Relaxed point defects in GaAlIn2O6 (P-1)

Each is one defect in a periodic cell, named by the atoms that it adds and removes. Nearby atoms may have rearranged, and its site needn't be the most stable one. Unless it was free, the lattice is the bulk crystal's, which may come from another functional.

One interstitial Ga atom (Al10Ga11In20O60, charge +3), loosely relaxed in r2SCAN:
101
Lattice="8.1819 6.2052 -0.0028 -6.2715 6.4878 5.849 4.3327 0.5744 11.6896" pbc="T T T"
O 2.659 2.607 0.477
Ga 6.881 6.501 1.214
O -0.103 1.7 1.43
In 1.937 1.163 1.853
In 2.768 4.169 1.874
O 4.811 3.754 2.433
O 5.583 6.861 2.508
O 3.032 5.852 3.283
O 2.233 2.707 3.388
O 3.826 8.994 3.402
In -1.453 5.294 3.951
In 5.107 5.324 3.988
In 5.892 8.455 4.059
O -0.216 1.756 4.369
O 0.566 4.746 4.41
O 7.152 4.743 4.433
O 1.349 7.936 4.399
Ga 8.389 6.159 4.641
Al 1.015 3.03 4.663
Ga 1.804 6.13 4.663
Al 2.56 9.221 4.653
O -1.467 6.947 5.222
O -2.223 3.899 5.345
O 4.263 3.925 5.284
O 5.153 6.951 5.311
O 1.486 2.899 6.346
O 3.045 9.107 6.336
O -4.409 6.021 6.398
O 2.319 5.999 6.41
O 8.873 6.015 6.396
Al -1.775 3.746 7.027
Al 4.704 3.836 6.959
Ga -1.005 6.833 6.998
Ga 5.669 6.815 7.045
Al -0.227 9.899 7.025
O -0.568 5.035 7.331
O 6.065 4.966 7.285
O 0.251 8.2 7.288
O 6.863 8.235 7.312
O 0.99 11.178 7.325
In 1.488 4.545 7.669
In 8.182 4.536 7.661
In 2.308 7.663 7.671
In 8.906 7.688 7.691
In 3.065 10.718 7.671
O 3.575 4.035 8.318
O -2.261 7.145 8.345
O 5.163 10.243 8.287
O 2.787 0.939 8.398
O 4.416 7.13 8.417
O 1.053 3.053 9.234
O 1.867 6.146 9.232
O 8.483 6.109 9.19
O 3.362 12.283 9.16
O 2.614 9.179 9.275
In -2.747 5.575 9.824
In 3.93 5.552 9.808
In 4.736 8.761 9.81
In 3.128 2.523 9.885
In -1.987 8.726 9.871
O 5.363 2.009 10.029
O 5.981 5.042 10.198
O 0.086 8.276 10.2
O 6.786 8.29 10.208
O -0.673 5.072 10.285
Ga 0.497 6.48 10.431
Ga 7.172 6.472 10.419
Al 1.316 9.538 10.439
Al 6.5 3.37 10.527
Al 8.015 9.566 10.491
O -2.807 7.224 11.093
O 3.28 4.149 11.22
O 10.637 7.226 11.176
O 4.758 10.315 11.224
O 4.109 7.213 11.296
O 1.139 6.538 12.249
O 1.823 9.225 12.177
O 8.568 9.461 12.151
O 7.154 6.478 12.277
Ga 2.675 7.585 12.364
Ga -2.361 7.099 12.828
Al 3.746 3.973 12.907
Ga 5.222 6.959 12.886
O -1.188 8.577 12.941
Al 5.295 10.267 12.896
O 6.503 11.583 13.133
O 5.009 5.163 13.242
O 5.89 8.643 13.24
In 0.407 4.846 13.511
In 7.933 8.029 13.566
In 0.476 8.122 13.947
O 3.468 7.396 14.025
O 2.485 4.335 14.13
O 4.003 10.526 14.128
O 0.711 6.373 15.035
O 1.47 9.561 15.076
In 3.637 8.998 15.661
In 4.301 12.07 15.721
O 6.365 11.492 16.063
Ga -0.595 6.647 16.38
O 3.572 10.618 17.046

One interstitial Ga atom (Al10Ga11In20O60, charge +1), loosely relaxed in r2SCAN:
101
Lattice="8.1819 6.2052 -0.0028 -6.2715 6.4878 5.849 4.3327 0.5744 11.6896" pbc="T T T"
O 2.664 2.603 0.483
Ga 6.877 6.497 1.213
O -0.1 1.692 1.432
In 1.943 1.164 1.86
In 2.776 4.168 1.873
O 4.813 3.752 2.44
O 5.582 6.857 2.51
O 3.029 5.852 3.281
O 2.236 2.71 3.394
O 3.821 8.988 3.395
In -1.466 5.299 3.957
In 5.098 5.328 3.994
In 5.888 8.462 4.057
O -0.216 1.759 4.363
O 0.559 4.743 4.408
O 7.143 4.752 4.409
O 1.343 7.942 4.398
Ga 1.791 6.134 4.649
Ga 8.386 6.159 4.638
Al 2.556 9.223 4.64
Al 1.011 3.032 4.658
O -1.466 6.944 5.247
O 4.254 3.935 5.295
O 5.153 6.959 5.312
O -2.219 3.893 5.357
O 1.483 2.9 6.338
O 3.058 9.109 6.316
O -4.409 6.023 6.404
O 2.317 5.999 6.39
O 8.865 6.019 6.389
Al -1.771 3.744 7.035
Al 4.707 3.837 6.969
Ga -0.998 6.833 7.015
Ga 5.667 6.821 7.049
Al -0.225 9.9 7.033
O -0.564 5.031 7.334
O 6.056 4.978 7.279
O 0.259 8.205 7.289
O 6.869 8.237 7.31
O 0.994 11.175 7.324
In 2.32 7.663 7.649
In 1.495 4.544 7.659
In 8.174 4.525 7.652
In 8.91 7.683 7.689
In 3.072 10.715 7.663
O 3.574 4.041 8.321
O 5.166 10.243 8.288
O 2.785 0.938 8.402
O -2.257 7.149 8.355
O 4.41 7.139 8.413
O 1.057 3.053 9.227
O 1.86 6.144 9.198
O 8.477 6.11 9.184
O 2.611 9.193 9.243
O 3.363 12.284 9.16
In -2.746 5.575 9.831
In 3.918 5.557 9.82
In 4.728 8.762 9.821
In 3.132 2.518 9.889
In -1.988 8.727 9.892
O 5.356 2.013 10.054
O 5.968 5.04 10.206
O 0.089 8.283 10.19
O 6.787 8.293 10.203
O -0.679 5.062 10.266
Ga 0.504 6.473 10.422
Ga 7.165 6.471 10.416
Al 1.322 9.547 10.418
Al 6.499 3.373 10.533
Al 8.017 9.563 10.482
O -2.818 7.224 11.101
O 3.269 4.143 11.229
O 10.621 7.224 11.181
O 4.749 10.322 11.229
O 4.105 7.216 11.305
O 1.872 9.268 12.125
O 8.581 9.452 12.137
O 1.147 6.502 12.221
O 7.165 6.471 12.273
Ga 2.661 7.594 12.386
Ga -2.348 7.097 12.836
Al 3.746 3.965 12.911
Ga 5.214 6.958 12.897
O -1.197 8.583 12.948
Al 5.286 10.266 12.9
O 6.491 11.574 13.132
O 5.019 5.144 13.236
O 5.903 8.65 13.227
In 0.407 4.851 13.498
In 7.938 8.028 13.552
O 3.514 7.384 14.043
In 0.49 8.116 13.959
O 2.494 4.317 14.137
O 4.005 10.526 14.134
O 0.713 6.34 15.063
O 1.482 9.583 15.11
In 3.618 9 15.674
In 4.288 12.067 15.722
O 6.351 11.49 16.072
Ga -0.596 6.643 16.382
O 3.566 10.623 17.064

One interstitial Ga atom (Al10Ga11In20O60, charge +2, atomic moments summing to 0.7 μB), loosely relaxed in r2SCAN:
101
Lattice="8.1819 6.2052 -0.0028 -6.2715 6.4878 5.849 4.3327 0.5744 11.6896" pbc="T T T"
O 2.661 2.606 0.48
Ga 6.879 6.499 1.213
O -0.101 1.696 1.432
In 1.941 1.164 1.856
In 2.772 4.169 1.874
O 4.812 3.753 2.437
O 5.582 6.859 2.509
O 3.031 5.852 3.283
O 2.234 2.709 3.392
O 3.823 8.991 3.399
In -1.459 5.295 3.955
In 5.103 5.326 3.991
In 5.89 8.46 4.057
O -0.216 1.758 4.366
O 0.563 4.745 4.409
O 7.147 4.748 4.422
O 1.345 7.939 4.398
Ga 8.387 6.16 4.639
Al 2.558 9.223 4.647
Al 1.013 3.031 4.661
Ga 1.798 6.132 4.657
O -1.466 6.945 5.235
O 4.259 3.929 5.289
O 5.154 6.955 5.311
O -2.221 3.896 5.351
O 1.485 2.9 6.342
O 3.051 9.108 6.326
O -4.41 6.022 6.401
O 2.317 5.999 6.401
O 8.869 6.017 6.392
Al -1.773 3.745 7.03
Al 4.706 3.836 6.963
Ga -1.001 6.833 7.007
Ga 5.669 6.818 7.047
Al -0.226 9.9 7.03
O -0.566 5.034 7.333
O 6.06 4.972 7.282
O 0.255 8.203 7.289
O 6.867 8.236 7.311
O 0.993 11.177 7.325
In 1.491 4.545 7.663
In 8.178 4.533 7.657
In 2.314 7.663 7.659
In 8.908 7.685 7.689
In 3.068 10.716 7.668
O 3.574 4.037 8.318
O -2.259 7.147 8.35
O 5.165 10.244 8.287
O 2.786 0.938 8.4
O 4.413 7.135 8.415
O 1.056 3.052 9.23
O 1.864 6.145 9.216
O 8.481 6.11 9.186
O 3.363 12.284 9.16
O 2.612 9.186 9.262
In -2.747 5.574 9.827
In 3.926 5.552 9.811
In 4.734 8.763 9.813
In 3.132 2.52 9.887
In -1.988 8.727 9.88
O 5.359 2.011 10.042
O 5.976 5.042 10.202
O 0.087 8.279 10.196
O 6.786 8.29 10.205
O -0.677 5.066 10.275
Ga 0.499 6.476 10.426
Ga 7.171 6.471 10.418
Al 1.318 9.543 10.429
Al 6.499 3.371 10.529
Al 8.016 9.563 10.486
O -2.812 7.224 11.096
O 3.276 4.146 11.225
O 10.631 7.225 11.178
O 4.753 10.318 11.227
O 4.108 7.214 11.3
O 8.574 9.456 12.144
O 1.143 6.521 12.235
O 1.843 9.243 12.154
O 7.16 6.475 12.275
Ga 2.67 7.588 12.375
Ga -2.355 7.098 12.832
Al 3.747 3.968 12.909
Ga 5.22 6.958 12.891
O -1.193 8.58 12.945
Al 5.291 10.267 12.899
O 6.497 11.579 13.132
O 5.013 5.155 13.24
O 5.895 8.646 13.234
In 0.406 4.847 13.504
In 7.935 8.028 13.56
O 3.488 7.391 14.035
In 0.482 8.121 13.953
O 2.489 4.327 14.132
O 4.003 10.525 14.131
O 0.712 6.357 15.048
O 1.476 9.572 15.093
In 3.628 9.001 15.669
In 4.294 12.068 15.722
O 6.359 11.491 16.067
Ga -0.596 6.646 16.381
O 3.569 10.621 17.056

One interstitial Al atom (Al11Ga10In20O60, charge +3), loosely relaxed in r2SCAN:
101
Lattice="8.1819 6.2052 -0.0028 -6.2715 6.4878 5.849 4.3327 0.5744 11.6896" pbc="T T T"
O 2.679 2.602 0.52
Ga 6.868 6.517 1.208
O -0.123 1.734 1.476
In 2.685 4.249 1.842
In 1.917 1.185 1.87
O 4.775 3.738 2.481
O 5.618 6.831 2.588
O 2.257 2.758 3.404
O 3.074 5.853 3.407
O 3.817 8.88 3.45
In -1.544 5.28 3.987
In 5.134 5.253 3.979
In 5.94 8.462 3.978
O 7.186 4.735 4.346
O -0.189 1.789 4.361
O 1.282 7.982 4.37
O 0.532 4.779 4.452
Ga 1.7 6.188 4.603
Ga 8.358 6.176 4.594
Al 2.516 9.24 4.611
Al 1.032 3.066 4.659
O -1.609 6.927 5.253
O -2.218 3.813 5.391
O 4.481 3.85 5.387
O 5.367 6.902 5.503
O 1.561 2.952 6.325
O 3.03 8.924 6.346
O -4.388 6.003 6.42
O 2.351 6.241 6.419
O 8.234 6.208 6.453
Ga 3.894 7.286 6.531
Al 6.408 6.66 7.035
Ga -1.17 6.789 6.989
Al -0.373 10.024 6.968
Al -1.686 3.742 7.066
Al 4.956 3.692 7.075
O 0.001 8.274 7.101
O -0.482 5.069 7.303
O 0.992 11.153 7.291
O 6.179 4.926 7.392
O 7.029 8.3 7.389
In 1.607 4.547 7.677
In 9.09 7.738 7.74
In 3.107 10.732 7.684
In 1.667 7.822 8.1
O 4.733 7.081 8.167
O 3.682 4.037 8.293
O 5.203 10.23 8.292
O 2.911 0.939 8.356
O -2.287 7.126 8.412
O 8.56 6.13 9.144
O 1.917 6.078 9.197
O 2.677 9.25 9.239
O 3.408 12.3 9.222
O 1.166 3.069 9.26
In 4.089 5.57 9.796
In 4.85 8.696 9.814
In 3.236 2.527 9.91
In -2.681 5.567 9.891
In -1.938 8.714 9.896
O 0.296 8.196 10.04
O 5.31 2.031 10.227
O -0.616 4.994 10.237
O 6.1 5.02 10.269
O 6.888 8.217 10.259
Al 6.54 3.304 10.526
Ga 0.611 6.35 10.547
Ga 7.333 6.408 10.526
Al 8.093 9.505 10.517
Al 1.433 9.556 10.538
O 4.072 7.225 11.068
O 3.311 4.178 11.193
O -2.617 7.215 11.191
O 10.681 7.227 11.163
O 4.772 10.315 11.208
O 1.902 9.386 12.187
O 8.578 9.387 12.199
O 1.124 6.299 12.256
O 7.846 6.28 12.273
Ga 4.525 7.114 12.85
Al 3.753 4.025 12.878
Ga -2.051 7.074 12.921
Al 5.298 10.181 12.88
O -0.845 8.474 13.138
O 5.78 8.483 13.148
O 4.961 5.316 13.187
O 6.514 11.464 13.183
In 0.408 4.793 13.534
In 7.839 7.944 13.533
In 1.194 7.93 13.561
In 1.992 10.946 13.587
O 2.51 4.317 14.144
O 4.052 10.527 14.127
O 3.267 7.427 14.195
O 0.71 6.355 15.022
O 1.482 9.475 15.094
In 3.54 9.006 15.72
In 4.366 12.089 15.684
O 6.411 11.507 16.137
Ga -0.535 6.718 16.352
O 3.519 10.692 16.982

One interstitial In atom (Al10Ga10In21O60, charge +3), loosely relaxed in r2SCAN:
101
Lattice="8.1819 6.2052 -0.0028 -6.2715 6.4878 5.849 4.3327 0.5744 11.6896" pbc="T T T"
O 2.567 2.653 0.464
Ga 6.794 6.551 1.218
O -0.178 1.759 1.482
In 1.866 1.179 1.788
In 2.643 4.255 1.813
O 4.727 3.732 2.499
O 5.488 6.943 2.481
O 2.917 5.86 3.306
O 2.128 2.775 3.36
O 3.742 8.976 3.389
In 4.918 5.426 3.9
In -1.576 5.338 4.039
In 5.823 8.486 3.998
O 7.016 5.059 4.202
O -0.292 1.853 4.416
O 0.475 4.813 4.379
O 1.286 8.004 4.421
Al 0.928 3.116 4.648
Ga 8.338 6.275 4.618
Ga 1.687 6.203 4.671
Al 2.533 9.26 4.685
O 4.556 3.795 5.337
O -1.545 6.977 5.337
O 5.076 6.99 5.283
O -2.271 3.873 5.359
O 1.464 2.958 6.315
O -4.494 6.011 6.396
O 2.28 6.027 6.388
O 8.683 6.066 6.402
O 2.997 9.138 6.385
Ga 5.726 6.708 6.927
Al -1.752 3.809 6.996
Al 4.777 3.718 7.119
Ga -1.019 6.868 7.081
Al -0.302 9.95 7.069
O 6.154 4.869 7.177
O -0.54 5.064 7.316
O 0.224 8.252 7.312
O 0.927 11.223 7.307
O 6.768 8.254 7.453
In 1.515 4.567 7.681
In 2.273 7.678 7.698
In 8.991 7.704 7.67
In 2.983 10.752 7.725
In 8.224 4.578 7.796
O 4.418 6.951 8.275
O -2.374 7.109 8.337
O 5.193 10.338 8.261
O 2.868 0.961 8.366
O 3.6 4.043 8.351
O 1.077 3.048 9.213
O 1.846 6.136 9.216
O 8.539 6.158 9.189
O 3.355 12.319 9.207
In 5.24 8.544 9.277
O 2.827 9.163 9.328
In -2.186 8.662 9.816
In 3.153 2.536 9.901
In -2.789 5.568 9.889
In 3.886 5.629 9.918
O -0.167 8.015 10.095
O 5.247 2.054 10.16
O -0.742 4.961 10.246
O 5.984 5.081 10.19
O 6.911 8.204 10.358
Al 6.437 3.35 10.479
Ga 0.491 6.352 10.495
Ga 7.308 6.368 10.548
Al 8.092 9.531 10.525
In 0.429 9.756 10.896
Al 3.256 9.08 11.026
O 3.205 4.181 11.227
O -2.833 7.197 11.197
O 10.618 7.261 11.166
O 4.009 7.476 11.155
O 4.597 10.204 11.272
O 1.071 6.376 12.227
O 2 9.366 12.191
O 8.573 9.446 12.188
O 7.775 6.306 12.278
Al 3.681 4.039 12.91
Ga -2.15 7.112 12.889
Ga 4.544 7.134 12.966
Al 5.275 10.23 12.957
O 4.912 5.341 13.094
O -0.872 8.529 13.056
O 6.479 11.511 13.101
O 5.745 8.535 13.196
In 0.387 4.847 13.528
In 7.791 8.008 13.504
In 1.129 7.92 13.656
O 2.469 4.376 14.171
O 3.221 7.485 14.222
O 4.008 10.539 14.174
O 0.674 6.392 15.056
O 1.423 9.541 15.068
In 4.331 12.095 15.749
In 3.548 9.036 15.777
O 6.359 11.523 16.063
Ga -0.63 6.729 16.346
O 3.523 10.671 17.08

One interstitial In atom (Al10Ga10In21O60, charge +1), loosely relaxed in r2SCAN:
101
Lattice="8.1819 6.2052 -0.0028 -6.2715 6.4878 5.849 4.3327 0.5744 11.6896" pbc="T T T"
O 2.682 2.562 0.485
Ga 6.883 6.497 1.208
O -0.099 1.691 1.438
In 1.936 1.153 1.875
In 2.795 4.145 1.86
O 4.818 3.751 2.439
O 5.591 6.865 2.505
O 3.022 5.853 3.278
O 2.242 2.705 3.404
O 3.82 8.987 3.41
In -1.45 5.312 3.935
In 5.09 5.337 3.987
In 5.9 8.482 4.042
O -0.213 1.77 4.365
O 0.569 4.742 4.436
O 7.132 4.789 4.38
O 1.35 7.942 4.42
Al 1.02 3.034 4.674
Ga 1.8 6.135 4.662
Ga 8.382 6.171 4.662
Al 2.555 9.226 4.659
O -2.226 3.916 5.339
O 4.257 3.938 5.292
O -1.475 6.943 5.253
O 5.13 6.986 5.28
O 3.042 9.113 6.339
O 1.478 2.892 6.358
O -4.437 6.018 6.412
O 2.329 6.009 6.401
O 8.837 6.041 6.419
Al -1.781 3.763 7.019
Al 4.701 3.848 6.971
Ga -1.011 6.831 7.016
Ga 5.628 6.854 7.02
Al -0.226 9.894 7.025
O -0.565 5.034 7.324
O 6.01 5.03 7.274
O 0.247 8.2 7.291
O 6.849 8.253 7.278
O 0.986 11.175 7.31
In 1.497 4.554 7.662
In 8.116 4.569 7.715
In 2.298 7.669 7.685
In 8.879 7.697 7.733
In 3.057 10.716 7.69
O 3.574 4.054 8.324
O 5.161 10.257 8.284
O 2.762 0.932 8.414
O -2.265 7.141 8.363
O 4.377 7.162 8.378
O 1.099 3.072 9.232
O 1.84 6.129 9.203
O 8.438 6.125 9.226
O 3.363 12.29 9.184
O 2.598 9.224 9.279
In 3.973 5.547 9.806
In -2.751 5.569 9.85
In 4.782 8.756 9.801
In 3.157 2.521 9.88
In -1.993 8.723 9.897
O 5.346 1.99 10.057
O 6.03 4.942 10.143
O 6.867 8.331 10.134
O -0.685 5.064 10.238
O 0.069 8.301 10.168
Ga 0.482 6.49 10.436
Ga 7.06 6.489 10.445
Al 6.534 3.299 10.523
Al 1.285 9.578 10.458
Al 8.058 9.587 10.481
O -2.814 7.22 11.115
O 3.289 4.144 11.227
O 4.7 7.078 11.151
O 10.639 7.227 11.176
O 4.725 10.304 11.236
In 2.733 7.515 12.073
O 8.59 9.467 12.145
O 1.615 9.396 12.231
O 0.803 6.495 12.306
O 7.234 6.452 12.3
Al 3.753 3.967 12.912
Ga -2.361 7.096 12.855
Al 5.253 10.251 12.914
Ga 5.27 6.941 12.975
O -1.238 8.596 12.999
O 6.428 11.564 13.161
O 5.047 5.111 13.266
O 5.928 8.662 13.262
In 0.343 4.842 13.539
In 7.959 8.031 13.545
In 0.53 8.106 13.844
O 2.484 4.327 14.123
O 3.588 7.354 14.085
O 3.969 10.525 14.141
O 0.724 6.383 15.057
O 1.494 9.49 15.09
In 3.631 8.974 15.651
In 4.267 12.065 15.726
O 6.356 11.493 16.071
Ga -0.587 6.645 16.374
O 3.57 10.601 17.052

One interstitial In atom (Al10Ga10In21O60, charge +4, atomic moments summing to 0.9 μB), loosely relaxed in r2SCAN:
101
Lattice="8.1819 6.2052 -0.0028 -6.2715 6.4878 5.849 4.3327 0.5744 11.6896" pbc="T T T"
O 2.585 2.655 0.459
Ga 6.777 6.592 1.229
O -0.179 1.772 1.49
In 1.868 1.184 1.778
In 2.625 4.259 1.809
O 4.715 3.732 2.52
O 5.478 6.938 2.496
O 2.888 5.867 3.3
O 2.115 2.778 3.355
O 3.735 8.973 3.392
In 4.865 5.432 3.912
In 4.058 2.171 3.976
In -1.589 5.345 4.045
In 5.814 8.498 3.998
O 7.01 5.075 4.137
O -0.302 1.859 4.412
O 0.459 4.819 4.379
O 1.27 8.01 4.424
Al 0.916 3.125 4.644
Ga 8.359 6.295 4.601
Ga 1.663 6.21 4.672
Al 2.522 9.259 4.681
O 4.588 3.793 5.328
O -1.548 6.986 5.344
O 5.095 6.983 5.291
O -2.28 3.875 5.372
O 1.466 2.956 6.305
O -4.523 6.011 6.397
O 2.283 6.032 6.381
O 8.691 6.057 6.377
O 2.968 9.139 6.388
Ga 5.727 6.719 6.95
Al -1.742 3.795 7.004
Al 4.797 3.723 7.116
Ga -1.028 6.851 7.087
Al -0.334 9.93 7.101
O 6.162 4.886 7.167
O -0.537 5.056 7.325
O 0.212 8.243 7.342
O 0.905 11.23 7.408
O 6.782 8.247 7.466
In 1.526 4.564 7.674
In 2.276 7.67 7.712
In 9 7.699 7.66
In 3.04 10.733 7.73
In 8.22 4.578 7.783
O 3.613 4.048 8.343
O 4.417 6.979 8.287
O -2.384 7.101 8.339
O 5.199 10.315 8.273
O 2.876 0.965 8.362
O 1.092 3.04 9.209
O 1.851 6.128 9.213
O 8.552 6.15 9.182
O 3.36 12.314 9.195
In 5.27 8.539 9.324
O 2.757 9.186 9.335
In 3.16 2.539 9.897
In -2.776 5.562 9.892
In 3.891 5.628 9.917
O -0.185 7.991 10.061
O 5.25 2.059 10.156
O 5.991 5.086 10.19
O -0.738 4.943 10.253
O 6.945 8.188 10.384
Al 6.44 3.354 10.476
Ga 0.495 6.332 10.487
Al 8.119 9.522 10.531
Ga 7.331 6.353 10.554
In 0.437 9.736 10.835
Al 3.246 9.084 11.016
O 4.006 7.484 11.145
O 3.203 4.18 11.224
O -2.836 7.19 11.201
O 10.65 7.241 11.171
O 4.607 10.19 11.255
O 1.065 6.381 12.221
O 1.978 9.38 12.171
O 8.604 9.44 12.194
O 7.816 6.287 12.282
Al 3.673 4.052 12.91
Ga -2.137 7.112 12.888
Al 5.275 10.226 12.949
Ga 4.532 7.141 12.961
O -0.862 8.53 13.039
O 4.906 5.35 13.084
O 6.478 11.508 13.105
O 5.743 8.532 13.19
In 0.386 4.848 13.527
In 7.784 8.009 13.493
In 1.128 7.924 13.651
O 2.464 4.384 14.175
O 3.212 7.49 14.218
O 4.006 10.535 14.166
O 0.668 6.395 15.053
O 1.431 9.548 15.069
In 4.339 12.098 15.718
In 3.542 9.038 15.771
O 6.35 11.525 16.083
Ga -0.638 6.734 16.338
O 3.573 10.68 17.101

One interstitial In atom (Al10Ga10In21O60, charge +2, atomic moments summing to 0.7 μB), loosely relaxed in r2SCAN:
101
Lattice="8.1819 6.2052 -0.0028 -6.2715 6.4878 5.849 4.3327 0.5744 11.6896" pbc="T T T"
O 2.681 2.576 0.486
Ga 6.885 6.497 1.211
O -0.102 1.695 1.439
In 1.937 1.156 1.863
In 2.793 4.149 1.866
O 4.82 3.752 2.441
O 5.592 6.868 2.505
O 3.019 5.856 3.277
O 2.237 2.705 3.398
O 3.827 8.988 3.404
In -1.452 5.302 3.963
In 5.082 5.343 3.985
In 5.901 8.48 4.045
O -0.215 1.774 4.367
O 0.571 4.745 4.429
O 7.124 4.795 4.37
O 1.358 7.944 4.418
Ga 8.376 6.175 4.644
Al 1.02 3.036 4.67
Ga 1.801 6.136 4.667
Al 2.568 9.223 4.661
O -2.228 3.908 5.349
O 4.26 3.935 5.28
O -1.481 6.951 5.251
O 5.144 6.979 5.293
O 3.051 9.106 6.343
O 1.49 2.902 6.351
O -4.422 6.014 6.41
O 2.32 6.005 6.413
O 8.847 6.032 6.398
Al -1.775 3.757 7.026
Al 4.697 3.847 6.956
Ga -1.012 6.837 7.017
Ga 5.657 6.838 7.027
Al -0.227 9.897 7.027
O -0.564 5.038 7.327
O 6.031 5.002 7.281
O 0.251 8.202 7.291
O 6.862 8.249 7.303
O 0.99 11.174 7.314
In 1.49 4.549 7.672
In 8.148 4.557 7.684
In 2.305 7.665 7.682
In 8.904 7.696 7.703
In 3.058 10.713 7.682
O 3.569 4.044 8.315
O 5.16 10.25 8.284
O 2.775 0.934 8.406
O -2.266 7.141 8.362
O 4.401 7.145 8.387
O 1.072 3.061 9.234
O 8.483 6.114 9.193
O 1.866 6.15 9.245
O 3.355 12.283 9.171
O 2.607 9.188 9.295
In 3.981 5.542 9.785
In -2.771 5.571 9.843
In 4.781 8.747 9.788
In 3.135 2.521 9.883
In -2 8.723 9.89
O 5.353 2.004 10.055
O -0.711 5.039 10.238
O 6.017 5.003 10.188
O 0.071 8.286 10.169
O 6.827 8.282 10.186
Ga 0.439 6.466 10.395
Ga 7.167 6.461 10.435
Al 1.268 9.589 10.409
Al 6.519 3.339 10.536
Al 8.029 9.561 10.487
O -2.815 7.218 11.102
O 3.289 4.16 11.22
O 4.387 7.141 11.232
O 10.644 7.22 11.175
O 4.729 10.289 11.227
O 8.587 9.466 12.143
O 0.906 6.493 12.239
O 1.669 9.378 12.161
O 7.219 6.455 12.286
In 2.691 7.571 12.279
Ga -2.368 7.091 12.84
Al 3.752 3.968 12.906
Al 5.276 10.252 12.899
Ga 5.279 6.937 12.957
O -1.238 8.591 12.965
O 6.46 11.568 13.143
O 5.044 5.124 13.238
O 5.927 8.649 13.233
In 0.368 4.844 13.524
In 7.96 8.03 13.548
In 0.452 8.122 13.934
O 2.489 4.344 14.12
O 3.617 7.352 14.136
O 3.986 10.509 14.125
O 0.713 6.367 15.052
O 1.482 9.543 15.093
In 3.637 8.991 15.675
In 4.296 12.06 15.713
O 6.363 11.487 16.07
Ga -0.593 6.643 16.384
O 3.569 10.619 17.053

O in place of one Ga atom (Al10Ga9In20O61, charge +1, atomic moments summing to 1.7 μB), loosely relaxed in r2SCAN:
100
Lattice="8.1819 6.2052 -0.0028 -6.2715 6.4878 5.849 4.3327 0.5744 11.6896" pbc="T T T"
O 2.634 2.639 0.474
Ga 6.808 6.535 1.238
O -0.144 1.729 1.477
In 1.942 1.174 1.829
In 2.643 4.21 1.872
O 4.766 3.776 2.487
O 5.482 6.826 2.548
O 2.25 2.702 3.387
O 3.78 8.977 3.353
O 2.966 5.806 3.672
In -1.562 5.305 4.035
In 5.897 8.455 4.035
In 5.161 5.282 4.093
O 1.22 8.374 4.208
O 0.278 4.481 4.316
O -0.234 1.661 4.366
O 7.191 4.712 4.366
Al 0.967 2.952 4.63
Ga 8.406 6.099 4.635
Al 2.606 9.43 4.593
O 2.01 5.99 4.74
O -1.546 6.971 5.321
O 5.222 6.956 5.33
O 4.464 3.806 5.394
O -2.38 3.856 5.397
O 2.564 5.9 5.97
O 1.524 2.869 6.303
O 2.959 9.126 6.276
O -4.385 6.045 6.365
O 8.906 6.014 6.382
Al -1.771 3.733 7.034
Ga -0.988 6.819 7.039
Al 4.896 3.713 7.082
Ga 5.705 6.833 7.074
Al -0.26 9.949 7.065
O 0.277 8.218 7.217
O -0.514 5.014 7.264
O 6.097 5.018 7.345
O 6.915 8.242 7.33
O 0.983 11.212 7.334
In 1.533 4.476 7.611
In 2.318 7.701 7.648
In 3.093 10.758 7.645
In 8.176 4.537 7.661
In 8.972 7.65 7.684
O 3.611 4.058 8.291
O 4.349 7.143 8.331
O 5.181 10.227 8.31
O 2.853 0.956 8.393
O -2.235 7.141 8.376
O 1.823 6.113 8.999
O 1.07 3.033 9.21
O 8.492 6.127 9.205
O 2.629 9.224 9.196
O 3.421 12.294 9.168
In 3.139 2.53 9.903
In -2.713 5.577 9.877
In 3.935 5.597 9.861
In -1.946 8.711 9.89
In 4.711 8.729 9.873
O 0.168 8.237 10.139
O 5.234 2.115 10.226
O -0.645 5.025 10.176
O 5.991 5.072 10.25
O 6.786 8.246 10.254
Ga 0.562 6.43 10.398
Al 6.465 3.372 10.491
Ga 7.224 6.447 10.532
Al 1.389 9.502 10.464
Al 8.01 9.532 10.462
O 3.216 4.165 11.22
O -2.62 7.208 11.184
O 4.037 7.237 11.179
O 10.591 7.249 11.195
O 4.796 10.318 11.25
O 1.104 6.327 12.134
O 1.859 9.408 12.142
O 8.495 9.42 12.137
O 7.621 6.344 12.338
Al 3.705 4.016 12.91
Ga -2.13 7.104 12.938
Ga 4.515 7.104 12.948
Al 5.235 10.244 12.945
O 4.935 5.295 13.158
O -0.902 8.498 13.193
O 6.484 11.5 13.191
O 5.723 8.534 13.323
In 0.413 4.855 13.456
In 1.17 7.953 13.477
In 7.82 8.019 13.536
O 2.43 4.297 14.129
O 3.204 7.457 14.212
O 3.967 10.566 14.161
O 0.714 6.429 14.985
O 1.401 9.54 15.058
In 3.416 9.049 15.722
In 4.303 12.092 15.732
O 6.404 11.67 16.072
Ga -0.54 6.827 16.308
O 3.543 10.668 17.092
